Relaxed surfaces of Ni3Mo2CrO12 (P-1)

Miller indices refer to the conventional cell with roughly a = 5.0 Å, b = 11.2 Å, c = 7.9 Å, alpha = 87.7°, beta = 103.9°, gamma = 83.7°. A slab's termination, or an adsorbate's site, needn't be the most stable one. Unless it was free, the lattice is the bulk crystal's, which may come from another functional.

A (001) slab (4 Cr, 8 Mo, 12 Ni and 48 O atoms), relaxed in r2SCAN:
72
Lattice="5.0433 0 0 -1.1968 11.1849 0 0 0 31.1441" pbc="T T F"
O 1.931 6.677 7.104
O -0.265 7.769 8.514
O 0.389 10.57 8.523
Mo 1.38 7.131 8.638
O 2.554 2.155 8.676
Ni 3.975 9.398 9.222
O 2.327 8.442 9.341
Ni 1.904 3.769 9.416
Mo 2.497 0.546 9.461
O 1.447 5.612 9.747
O 2.984 11.135 9.812
O 0.183 3.074 9.941
O 1.648 0.761 10.964
O 2.915 3.905 11.101
O -0.598 9.247 11.17
O 3.578 6.67 11.284
Cr 4.5 3.353 11.37
Ni 1.923 5.625 11.704
Ni 3.839 11.164 11.681
O 0.287 4.498 12.139
Cr -0.654 7.816 12.08
O 4.462 1.934 12.278
O 0.931 7.287 12.407
O 2.195 10.349 12.418
O 3.596 8.102 13.459
O 0.848 0.005 13.555
O 2.51 5.466 13.647
O 1.65 2.699 13.785
Mo 1.349 10.653 13.897
Ni 1.913 7.317 14.23
Ni -0.008 1.726 14.263
Mo 2.481 3.951 14.648
O 3.388 0.722 14.754
O 1.321 9.148 14.908
O 4.172 3.426 15.03
O 0.282 6.463 15.006
O 1.643 4.237 16.138
O 2.797 7.274 16.114
O 0.604 1.552 16.236
O 3.581 9.978 16.39
Mo -0.555 6.749 16.496
Ni 0.013 3.383 16.914
Ni 1.933 8.975 16.881
Mo 0.577 0.047 17.247
O 0.275 8.001 17.359
O 4.459 5.234 17.497
O 1.078 10.695 17.589
O 3.373 2.598 17.685
O 4.773 0.352 18.726
O 0.995 3.413 18.738
O 2.507 8.766 18.866
O 1.638 6.202 19.006
Cr 2.579 2.885 19.064
Ni 0.002 5.075 19.44
Ni 1.933 10.722 19.463
Cr 2.469 7.348 19.774
O 3.391 4.03 19.86
O 2.524 1.453 19.974
O 4.054 6.795 20.043
O 0.278 9.939 20.18
O 1.743 7.627 21.203
O 2.788 10.75 21.332
O 0.478 5.088 21.397
Ni 0.021 6.931 21.728
Mo -0.572 10.154 21.683
O 4.642 2.259 21.804
Ni 2.993 1.302 21.922
Mo 0.546 3.569 22.506
O -0.628 8.546 22.469
O 1.537 0.13 22.621
O 2.191 2.932 22.63
O -0.005 4.023 24.04

A (001) slab with CO added as an adsorbate (1 C, 8 Cr, 16 Mo, 24 Ni and 97 O atoms, net moment 2 μB), relaxed in r2SCAN with the first 72 atoms held:
146
Lattice="10.0865 0 0 -1.1968 11.1849 0 0 0 31.1441" pbc="T T F"
O 1.931 6.677 5.854
O 6.974 6.677 5.854
O -0.265 7.769 7.264
O 4.778 7.769 7.264
O 0.389 10.57 7.273
O 5.432 10.57 7.273
O 2.554 2.155 7.426
O 7.597 2.155 7.426
Mo 1.38 7.131 7.388
Mo 6.423 7.131 7.388
Ni 3.975 9.398 7.972
Ni 9.019 9.398 7.972
O 2.327 8.442 8.091
O 7.37 8.442 8.091
Mo 2.497 0.546 8.211
Mo 7.541 0.546 8.211
Ni 1.904 3.769 8.166
Ni 6.948 3.769 8.166
O 1.447 5.612 8.497
O 6.49 5.612 8.497
O 2.984 11.135 8.562
O 8.027 11.135 8.562
O 0.183 3.074 8.691
O 5.226 3.074 8.691
O 1.648 0.761 9.714
O 6.691 0.761 9.714
O 2.915 3.905 9.851
O 7.958 3.905 9.851
O -0.598 9.247 9.92
O 4.445 9.247 9.92
O 3.578 6.67 10.034
O 8.621 6.67 10.034
Cr 4.5 3.353 10.12
Cr 9.543 3.353 10.12
Ni 3.839 11.164 10.431
Ni 8.882 11.164 10.431
Ni 1.923 5.625 10.454
Ni 6.967 5.625 10.454
Cr -0.654 7.816 10.83
Cr 4.39 7.816 10.83
O 0.287 4.498 10.889
O 5.331 4.498 10.889
O 4.462 1.934 11.028
O 9.505 1.934 11.028
O 0.931 7.287 11.157
O 5.974 7.287 11.157
O 2.195 10.349 11.168
O 7.239 10.349 11.168
O 3.596 8.102 12.209
O 8.639 8.102 12.209
O 0.848 0.005 12.305
O 5.891 0.005 12.305
O 2.51 5.466 12.397
O 7.553 5.466 12.397
O 1.65 2.699 12.535
O 6.694 2.699 12.535
Mo 1.349 10.653 12.647
Mo 6.392 10.653 12.647
Ni -0.008 1.726 13.013
Ni 5.036 1.726 13.013
Ni 1.913 7.317 12.98
Ni 6.956 7.317 12.98
Mo 2.481 3.951 13.398
Mo 7.524 3.951 13.398
O 3.388 0.722 13.504
O 8.431 0.722 13.504
O 1.321 9.148 13.658
O 6.364 9.148 13.658
O 4.172 3.426 13.78
O 9.216 3.426 13.78
O 0.282 6.463 13.756
O 5.326 6.463 13.756
O 1.643 4.238 14.888
O 6.687 4.237 14.889
O 2.797 7.273 14.862
O 7.836 7.273 14.863
O 0.603 1.555 14.984
O 5.653 1.552 14.987
O 3.588 9.979 15.134
O 8.624 9.976 15.148
Mo -0.558 6.749 15.245
Mo 4.488 6.748 15.246
Ni 1.932 8.977 15.627
Ni 6.979 8.968 15.637
Ni 0.014 3.387 15.664
Ni 5.06 3.382 15.665
Mo 0.581 0.05 15.994
Mo 5.63 0.043 15.993
O 0.263 8.009 16.102
O 5.323 7.998 16.107
O 4.46 5.226 16.239
O 9.492 5.234 16.249
O 1.083 10.707 16.329
O 6.132 10.691 16.335
O 3.377 2.602 16.438
O 8.413 2.603 16.428
O 4.788 0.349 17.475
O 9.832 0.353 17.481
O 0.999 3.406 17.491
O 6.037 3.417 17.5
O 2.495 8.786 17.588
O 1.587 6.205 17.73
O 7.526 8.746 17.658
Cr 2.584 2.885 17.817
Cr 7.623 2.884 17.809
O 6.681 6.181 17.753
Ni -0.008 5.076 18.192
Ni 5.023 5.103 18.19
Ni 1.954 10.708 18.204
Ni 6.998 10.717 18.205
Cr 2.464 7.341 18.473
O 3.39 4.034 18.617
O 8.435 4.023 18.613
Cr 7.465 7.325 18.562
O 2.546 1.447 18.722
O 7.581 1.446 18.712
O 4.016 6.796 18.663
O 9.051 6.784 18.847
O 0.299 9.935 18.923
O 5.342 9.947 18.912
O 1.8 7.599 19.956
O 6.682 7.552 19.981
O 0.501 5.081 20.146
O 2.83 10.721 20.094
O 7.857 10.744 20.08
O 5.543 5.128 20.157
Mo -0.54 10.155 20.429
Mo 4.526 10.154 20.427
O 9.744 2.247 20.516
O 4.698 2.257 20.507
Ni 0.064 6.938 20.468
Ni 8.092 1.301 20.641
Ni 3.039 1.296 20.657
Ni 5.103 6.856 20.749
Mo 0.591 3.557 21.237
Mo 5.642 3.554 21.226
O -0.594 8.551 21.219
O 6.612 0.168 21.336
O 7.292 2.944 21.334
O 4.59 8.567 21.27
O 1.577 0.133 21.36
O 2.248 2.937 21.359
C 3.743 6.316 21.773
O 2.858 6.082 22.433
O 5.088 3.947 22.777
O 0.029 3.977 22.778

A (001) slab with CO added as an adsorbate (1 C, 8 Cr, 16 Mo, 24 Ni and 97 O atoms), relaxed in r2SCAN with the first 72 atoms held:
146
Lattice="10.0865 0 0 -1.1968 11.1849 0 0 0 31.1441" pbc="T T F"
O 1.931 6.677 5.854
O 6.974 6.677 5.854
O -0.265 7.769 7.264
O 4.778 7.769 7.264
O 0.389 10.57 7.273
O 5.432 10.57 7.273
O 2.554 2.155 7.426
O 7.597 2.155 7.426
Mo 1.38 7.131 7.388
Mo 6.423 7.131 7.388
Ni 3.975 9.398 7.972
Ni 9.019 9.398 7.972
O 2.327 8.442 8.091
O 7.37 8.442 8.091
Mo 2.497 0.546 8.211
Mo 7.541 0.546 8.211
Ni 1.904 3.769 8.166
Ni 6.948 3.769 8.166
O 1.447 5.612 8.497
O 6.49 5.612 8.497
O 2.984 11.135 8.562
O 8.027 11.135 8.562
O 0.183 3.074 8.691
O 5.226 3.074 8.691
O 1.648 0.761 9.714
O 6.691 0.761 9.714
O 2.915 3.905 9.851
O 7.958 3.905 9.851
O -0.598 9.247 9.92
O 4.445 9.247 9.92
O 3.578 6.67 10.034
O 8.621 6.67 10.034
Cr 4.5 3.353 10.12
Cr 9.543 3.353 10.12
Ni 3.839 11.164 10.431
Ni 8.882 11.164 10.431
Ni 1.923 5.625 10.454
Ni 6.967 5.625 10.454
Cr -0.654 7.816 10.83
Cr 4.39 7.816 10.83
O 0.287 4.498 10.889
O 5.331 4.498 10.889
O 4.462 1.934 11.028
O 9.505 1.934 11.028
O 0.931 7.287 11.157
O 5.974 7.287 11.157
O 2.195 10.349 11.168
O 7.239 10.349 11.168
O 3.596 8.102 12.209
O 8.639 8.102 12.209
O 0.848 0.005 12.305
O 5.891 0.005 12.305
O 2.51 5.466 12.397
O 7.553 5.466 12.397
O 1.65 2.699 12.535
O 6.694 2.699 12.535
Mo 1.349 10.653 12.647
Mo 6.392 10.653 12.647
Ni -0.008 1.726 13.013
Ni 5.036 1.726 13.013
Ni 1.913 7.317 12.98
Ni 6.956 7.317 12.98
Mo 2.481 3.951 13.398
Mo 7.524 3.951 13.398
O 3.388 0.722 13.504
O 8.431 0.722 13.504
O 1.321 9.148 13.658
O 6.364 9.148 13.658
O 4.172 3.426 13.78
O 9.216 3.426 13.78
O 0.282 6.463 13.756
O 5.326 6.463 13.756
O 1.641 4.24 14.887
O 6.686 4.238 14.887
O 2.798 7.274 14.867
O 7.838 7.273 14.863
O 5.65 1.549 14.986
O 0.603 1.553 14.983
O 3.581 9.974 15.138
O 8.622 9.975 15.139
Mo 4.491 6.75 15.247
Mo -0.557 6.75 15.245
Ni 1.931 8.973 15.63
Ni 6.982 8.967 15.64
Ni 0.01 3.385 15.661
Ni 5.057 3.383 15.662
Mo 0.573 0.047 15.993
Mo 5.62 0.043 15.995
O 0.272 8.002 16.11
O 5.326 7.995 16.118
O 4.463 5.235 16.247
O 9.497 5.239 16.251
O 1.076 10.697 16.331
O 6.12 10.685 16.339
O 3.374 2.597 16.428
O 8.413 2.598 16.431
O 4.772 0.347 17.473
O 9.809 0.356 17.469
O 0.994 3.413 17.476
O 6.036 3.419 17.484
O 7.574 8.75 17.636
O 2.499 8.765 17.616
Cr 2.577 2.885 17.805
Cr 7.618 2.885 17.81
O 1.629 6.204 17.757
O 6.711 6.193 17.787
Ni -0.003 5.079 18.189
Ni 5.048 5.079 18.189
Ni 1.927 10.718 18.203
Ni 6.97 10.716 18.206
Cr 2.456 7.349 18.527
O 3.388 4.03 18.602
O 8.433 4.023 18.612
Cr 7.538 7.339 18.562
O 2.519 1.452 18.715
O 7.55 1.452 18.716
O 4.043 6.794 18.794
O 9.11 6.787 18.887
O 0.268 9.942 18.909
O 5.316 9.927 18.93
O 1.735 7.63 19.957
O 6.774 7.63 19.972
O 0.52 5.024 20.104
O 5.512 5.084 20.15
O 2.78 10.738 20.072
O 7.804 10.775 20.063
Mo 4.461 10.141 20.429
Mo -0.598 10.175 20.402
O 4.637 2.25 20.537
Ni 5.054 6.929 20.473
O 9.668 2.234 20.573
Ni 0.069 6.872 20.648
Ni 2.993 1.28 20.66
Ni 8.007 1.298 20.667
Mo 0.555 3.54 21.237
O 4.394 8.536 21.224
O -0.71 8.585 21.185
Mo 5.571 3.562 21.252
O 1.532 0.123 21.361
O 6.558 0.123 21.373
O 2.193 2.899 21.388
O 7.216 2.928 21.393
C 0.693 6.756 22.528
O 5 4.01 22.783
O 0.017 4.09 22.756
O 1.046 6.932 23.578

A (001) slab with CO added as an adsorbate (1 C, 8 Cr, 16 Mo, 24 Ni and 97 O atoms), relaxed in r2SCAN with the first 72 atoms held:
146
Lattice="10.0865 0 0 -1.1968 11.1849 0 0 0 31.1441" pbc="T T F"
O 1.931 6.677 5.854
O 6.974 6.677 5.854
O -0.265 7.769 7.264
O 4.778 7.769 7.264
O 0.389 10.57 7.273
O 5.432 10.57 7.273
O 2.554 2.155 7.426
O 7.597 2.155 7.426
Mo 1.38 7.131 7.388
Mo 6.423 7.131 7.388
Ni 3.975 9.398 7.972
Ni 9.019 9.398 7.972
O 2.327 8.442 8.091
O 7.37 8.442 8.091
Mo 2.497 0.546 8.211
Mo 7.541 0.546 8.211
Ni 1.904 3.769 8.166
Ni 6.948 3.769 8.166
O 1.447 5.612 8.497
O 6.49 5.612 8.497
O 2.984 11.135 8.562
O 8.027 11.135 8.562
O 0.183 3.074 8.691
O 5.226 3.074 8.691
O 1.648 0.761 9.714
O 6.691 0.761 9.714
O 2.915 3.905 9.851
O 7.958 3.905 9.851
O -0.598 9.247 9.92
O 4.445 9.247 9.92
O 3.578 6.67 10.034
O 8.621 6.67 10.034
Cr 4.5 3.353 10.12
Cr 9.543 3.353 10.12
Ni 3.839 11.164 10.431
Ni 8.882 11.164 10.431
Ni 1.923 5.625 10.454
Ni 6.967 5.625 10.454
Cr -0.654 7.816 10.83
Cr 4.39 7.816 10.83
O 0.287 4.498 10.889
O 5.331 4.498 10.889
O 4.462 1.934 11.028
O 9.505 1.934 11.028
O 0.931 7.287 11.157
O 5.974 7.287 11.157
O 2.195 10.349 11.168
O 7.239 10.349 11.168
O 3.596 8.102 12.209
O 8.639 8.102 12.209
O 0.848 0.005 12.305
O 5.891 0.005 12.305
O 2.51 5.466 12.397
O 7.553 5.466 12.397
O 1.65 2.699 12.535
O 6.694 2.699 12.535
Mo 1.349 10.653 12.647
Mo 6.392 10.653 12.647
Ni -0.008 1.726 13.013
Ni 5.036 1.726 13.013
Ni 1.913 7.317 12.98
Ni 6.956 7.317 12.98
Mo 2.481 3.951 13.398
Mo 7.524 3.951 13.398
O 3.388 0.722 13.504
O 8.431 0.722 13.504
O 1.321 9.148 13.658
O 6.364 9.148 13.658
O 4.172 3.426 13.78
O 9.216 3.426 13.78
O 0.282 6.463 13.756
O 5.326 6.463 13.756
O 1.639 4.237 14.886
O 6.691 4.235 14.891
O 2.797 7.272 14.864
O 7.838 7.276 14.864
O 0.6 1.553 14.988
O 5.652 1.552 14.983
O 3.587 9.978 15.138
O 8.62 9.979 15.14
Mo 4.489 6.748 15.246
Mo -0.557 6.75 15.244
Ni 1.935 8.975 15.624
Ni 6.974 8.977 15.634
Ni 0.007 3.382 15.667
Ni 5.064 3.38 15.667
Mo 0.574 0.047 15.997
Mo 5.623 0.048 15.995
O 0.274 8.003 16.107
O 5.318 8.001 16.11
O 4.465 5.231 16.244
O 9.498 5.235 16.246
O 1.077 10.696 16.328
O 6.123 10.701 16.346
O 3.373 2.599 16.425
O 8.422 2.582 16.464
O 9.821 0.348 17.481
O 4.773 0.355 17.472
O 0.997 3.42 17.483
O 6.042 3.399 17.5
O 2.512 8.767 17.603
O 7.547 8.768 17.618
O 1.636 6.206 17.747
Cr 2.579 2.886 17.804
Cr 7.628 2.872 17.844
O 6.685 6.203 17.755
Ni -0.002 5.083 18.186
Ni 5.051 5.068 18.182
Ni 1.931 10.722 18.195
Ni 6.974 10.742 18.227
Cr 2.472 7.35 18.511
Cr 7.511 7.351 18.524
O 3.393 4.028 18.602
O 8.433 4.04 18.617
O 2.522 1.451 18.709
O 7.586 1.463 18.778
O 4.055 6.794 18.778
O 9.098 6.803 18.795
O 0.281 9.929 18.916
O 5.322 9.943 18.929
O 1.751 7.637 19.942
O 6.782 7.628 19.954
O 0.498 5.111 20.145
O 5.512 5.092 20.141
O 2.764 10.738 20.065
O 7.838 10.725 20.086
O 9.757 2.269 20.402
Mo -0.558 10.15 20.422
Mo 4.448 10.146 20.419
O 4.666 2.244 20.526
Ni 0.031 6.946 20.47
Ni 5.057 6.933 20.466
Ni 3.007 1.3 20.649
Ni 8.143 1.27 20.852
Mo 0.57 3.555 21.194
Mo 5.601 3.563 21.229
O 4.396 8.538 21.209
O -0.609 8.553 21.231
O 2.221 2.94 21.35
O 7.262 2.974 21.338
O 1.528 0.146 21.362
O 6.518 0.122 21.381
O -0.056 3.87 22.739
C 8.651 1.038 22.77
O 5.049 3.983 22.775
O 8.79 0.958 23.882

A (001) slab (8 Cr, 16 Mo, 24 Ni and 96 O atoms), relaxed in r2SCAN with the first 72 atoms held:
144
Lattice="10.0865 0 0 -1.1968 11.1849 0 0 0 31.1441" pbc="T T F"
O 1.931 6.677 5.854
O 6.974 6.677 5.854
O -0.265 7.769 7.264
O 4.778 7.769 7.264
O 0.389 10.57 7.273
O 5.432 10.57 7.273
O 2.554 2.155 7.426
O 7.597 2.155 7.426
Mo 1.38 7.131 7.388
Mo 6.423 7.131 7.388
Ni 3.975 9.398 7.972
Ni 9.019 9.398 7.972
O 2.327 8.442 8.091
O 7.37 8.442 8.091
Mo 2.497 0.546 8.211
Mo 7.541 0.546 8.211
Ni 1.904 3.769 8.166
Ni 6.948 3.769 8.166
O 1.447 5.612 8.497
O 6.49 5.612 8.497
O 2.984 11.135 8.562
O 8.027 11.135 8.562
O 0.183 3.074 8.691
O 5.226 3.074 8.691
O 1.648 0.761 9.714
O 6.691 0.761 9.714
O 2.915 3.905 9.851
O 7.958 3.905 9.851
O -0.598 9.247 9.92
O 4.445 9.247 9.92
O 3.578 6.67 10.034
O 8.621 6.67 10.034
Cr 4.5 3.353 10.12
Cr 9.543 3.353 10.12
Ni 3.839 11.164 10.431
Ni 8.882 11.164 10.431
Ni 1.923 5.625 10.454
Ni 6.967 5.625 10.454
Cr -0.654 7.816 10.83
Cr 4.39 7.816 10.83
O 0.287 4.498 10.889
O 5.331 4.498 10.889
O 4.462 1.934 11.028
O 9.505 1.934 11.028
O 0.931 7.287 11.157
O 5.974 7.287 11.157
O 2.195 10.349 11.168
O 7.239 10.349 11.168
O 3.596 8.102 12.209
O 8.639 8.102 12.209
O 0.848 0.005 12.305
O 5.891 0.005 12.305
O 2.51 5.466 12.397
O 7.553 5.466 12.397
O 1.65 2.699 12.535
O 6.694 2.699 12.535
Mo 1.349 10.653 12.647
Mo 6.392 10.653 12.647
Ni -0.008 1.726 13.013
Ni 5.036 1.726 13.013
Ni 1.913 7.317 12.98
Ni 6.956 7.317 12.98
Mo 2.481 3.951 13.398
Mo 7.524 3.951 13.398
O 3.388 0.722 13.504
O 8.431 0.722 13.504
O 1.321 9.148 13.658
O 6.364 9.148 13.658
O 4.172 3.426 13.78
O 9.216 3.426 13.78
O 0.282 6.463 13.756
O 5.326 6.463 13.756
O 1.643 4.238 14.888
O 6.686 4.238 14.888
O 2.796 7.274 14.864
O 7.84 7.274 14.864
O 0.604 1.552 14.987
O 5.648 1.552 14.987
O 3.581 9.978 15.14
O 8.624 9.978 15.141
Mo -0.555 6.75 15.245
Mo 4.488 6.75 15.245
Ni 1.933 8.975 15.632
Ni 6.976 8.975 15.632
Ni 0.013 3.383 15.663
Ni 5.056 3.383 15.663
Mo 0.576 0.047 15.997
Mo 5.62 0.047 15.997
O 0.275 8.001 16.11
O 5.318 8.001 16.11
O 4.459 5.235 16.247
O 9.502 5.235 16.247
O 1.077 10.695 16.34
O 6.12 10.695 16.34
O 3.373 2.597 16.435
O 8.416 2.597 16.434
O 4.773 0.351 17.476
O 9.816 0.351 17.477
O 0.995 3.414 17.486
O 6.038 3.414 17.487
O 2.507 8.766 17.615
O 7.55 8.766 17.616
Cr 2.579 2.885 17.813
Cr 7.622 2.884 17.813
O 1.638 6.202 17.756
O 6.681 6.202 17.756
Ni 0.002 5.076 18.19
Ni 5.045 5.075 18.191
Ni 1.933 10.722 18.214
Ni 6.976 10.722 18.214
Cr 2.469 7.347 18.524
Cr 7.512 7.348 18.524
O 3.39 4.03 18.609
O 8.434 4.03 18.609
O 2.522 1.454 18.724
O 7.565 1.454 18.723
O 4.053 6.795 18.795
O 9.096 6.794 18.795
O 0.278 9.94 18.931
O 5.321 9.94 18.931
O 1.741 7.628 19.952
O 6.784 7.627 19.953
O 0.478 5.089 20.147
O 5.522 5.089 20.148
O 7.831 10.749 20.083
O 2.787 10.751 20.083
Mo -0.572 10.153 20.434
Mo 4.47 10.155 20.434
O 4.64 2.26 20.549
O 9.684 2.258 20.545
Ni 0.02 6.931 20.48
Ni 5.063 6.932 20.48
Ni 2.992 1.302 20.672
Ni 8.036 1.302 20.672
O -0.629 8.545 21.22
O 4.414 8.546 21.22
Mo 0.543 3.566 21.253
Mo 5.588 3.568 21.256
O 1.535 0.13 21.372
O 6.578 0.131 21.372
O 2.188 2.931 21.38
O 7.233 2.931 21.383
O -0.015 4.014 22.786
O 5.032 4.019 22.789
